Computed properties of KRbH2I4 (I422)

KRbH2I4 was built from CsHI2 (I4/mcm; itself a constructed crystal) by replacing Cs by Rb, then replacing 50% of the Rb by K in an ordered pattern.

We optimised the atoms and lattice with plane-wave r2SCAN in our DFT code, keeping the symmetry. We then ran the hybrid HSE06 (VASP) on the result. For comparison we relaxed it with PBEsol (our DFT code).

Computing times, on virtual CPUs of a shared AMD EPYC server
Method | k-points | One run
r2SCAN (our DFT code) | 5×5×5 | 66 s on 1 CPU
PBEsol (our DFT code) | 5×5×5 | 31 s on 1 CPU
r2SCAN+D3(BJ)-ATM (our DFT code) | 5×5×5 | 39 s on 1 CPU
HSE06 (VASP) | 3×3×3 | not given
HISS (our DFT code) | 3×3×3 | 72 s on 1 CPU
RPA@r2SCAN (VASP) | n/a | not given
HSE06+BSE (VASP) | 5×5×5 | not given
One run is the wall time to compute the 8-atom cell from scratch, at fixed geometry with those k-points, plus any analysis of its bands, orbitals and charges, which differs between methods. The time of a method with +BSE in its name includes its semilocal bands and screening, but not the run whose gap it borrows. The RPA's time for a cell covers about twenty starts of its program, on the primitive cell and several k-meshes, which count as one run.

Spin-orbit coupling is left out of the properties listed below, though the crystal holds I. The formation energy's elemental references include the I2 molecule.

data_KRbH2I4
_symmetry_space_group_name_H-M 'I422'
_symmetry_Int_Tables_number 97
_cell_length_a 8.127
_cell_length_b 8.127
_cell_length_c 8.887
_cell_angle_alpha 90
_cell_angle_beta 90
_cell_angle_gamma 90
loop_
_atom_site_label
_atom_site_fract_x
_atom_site_fract_y
_atom_site_fract_z
H1 0 0.5 0.25
I1 0.3336 0.1664 0.25
K1 0 0 0.5
Rb1 0 0 0

Property | Method and value
Band gap (eV) | r2SCAN gives 4.23, HSE06 gives 4.75, PBEsol gives 3.76
Formation energy (eV/atom) | r2SCAN gives −0.983, PBEsol gives −0.922
Volume per atom (Å³) | r2SCAN gives 36.68, PBEsol gives 35.19
Mean static permittivity | r2SCAN gives 9.5
Bulk modulus (GPa) | PBEsol gives 10
Harmonic-mean electron mass (m_e) | r2SCAN gives 0.753

In r2SCAN the valence edge is mainly I p. Local-orbital PBEsol in the program SIESTA disagrees on the harmonic-mean electron mass, giving 0.276 m_e. BEEF-vdW in the program VASP disagrees on the harmonic-mean electron mass, giving 0.332 m_e. Excitons were added by the Bethe-Salpeter equation (HSE06+BSE, in VASP), on PBEsol bands moved rigidly to the gap of HSE06. In tests, such excitons' binding energies lay up to 35% above those of published calculations. The ions are held still. In a polar crystal their screening weakens the real binding, at times severalfold if it is well under 1 eV. The equation's k-mesh and limited bands can put its refractive index 5% off, or 10% near the absorption edge. HSE06's gap is often 1 to 3 eV too narrow in a wide-gap crystal, and about 1 eV in a thin film, which puts the excitons too low by as much, and an index up to 15% too high. In HSE06+BSE, the lowest direct exciton's binding energy is 0.66 eV, the lowest bright exciton's energy is 4.16 eV and the mean refractive index at 589 nm is 2.12. The binding energy counts from the smallest direct gap, and that exciton is dark or weak.

At 0 K, r2SCAN finds no imaginary vibration at the zone centre, though PBEsol finds a vibration that is very soft or unstable. The RPA's numerical error is about 5 meV per atom in a crystal with a clear gap and 15 in one without, or at times three times that, so it doesn't resolve smaller differences. In RPA@r2SCAN (VASP), at the r2SCAN geometry, this crystal's formation energy from the elements is −0.948 eV/atom, and its energy of mixing from RbHI2 and KHI2 in the I4/mcm structure is 2.7 meV/atom.